Hexagonal Ca3TiCP2 from first principles

Ca3TiCP2 was built from Ca3TiCAs2 (P-6m2; itself a randomly generated crystal) by replacing As by P.

Our DFT code relaxed the cell in PBE, with our DFT code's soft PAW datasets, plane waves to 420 eV, Gaussian smearing of 0.1 eV. A copy was also relaxed with the machine-learned potential SevenNet-l3i5.

Computing times, on virtual CPUs of a shared Intel Xeon (Granite Rapids) server
Method | k-points | One run
PBE (our DFT code) | 10×10×1 | 2.4 min on 1 CPU
SevenNet-l3i5 | n/a | under 1 s on 1 CPU
One run is the wall time to compute the 14-atom cell from scratch, at fixed geometry with those k-points, plus any analysis of its bands, orbitals and charges, which differs between methods.

A machine-learned potential finds that this structure, once disturbed, distorts and gains at least 81 meV per atom. The density of states is a broadened average over interpolated bands, and can be 20% or more from the value at the Fermi level itself. The formation energy's elemental references include diamond-cubic C and orthorhombic P. Bulk Ca3TiCP2 was computed with one antiparallel order, which can lower its symmetry. At its relaxed geometry under PBE, the parallel order ends about 20 meV per magnetic atom higher, and no other order was tried. A review of the runs doubts the formation energy and density of states from PBE (CP2K), as the run may have ended in a false, metastable or unconverged electronic or spin state.

data_Ca3TiCP2
_symmetry_space_group_name_H-M 'P-6m2'
_symmetry_Int_Tables_number 187
_cell_length_a 3.796
_cell_length_b 3.796
_cell_length_c 12.533
_cell_angle_alpha 90
_cell_angle_beta 90
_cell_angle_gamma 120
loop_
_atom_site_label
_atom_site_fract_x
_atom_site_fract_y
_atom_site_fract_z
C1 0.6667 0.3333 0
Ca1 0.6667 0.3333 0.2164
Ca2 0.3333 0.6667 0.5
Ti1 0 0 0
P1 0 0 0.3492

Property | PBE | SevenNet-l3i5
Formation energy (eV/atom) | −0.426 | −0.480
Volume per atom (Å³) | 22.35 | 21.79
Bulk modulus (GPa) | n/a | 68
Density of states within 0.4 eV of E_F (states/eV per atom) | 0.62 | n/a

It has no band gap in PBE, and the states at the Fermi level are mainly P p and Ca d. Local-orbital PBE in the program CP2K disagrees on the density of states within 0.4 eV of E_F, giving 0.84 states/eV per atom.

At 0 K, SevenNet-l3i5 finds no imaginary vibration in a supercell of 56 atoms.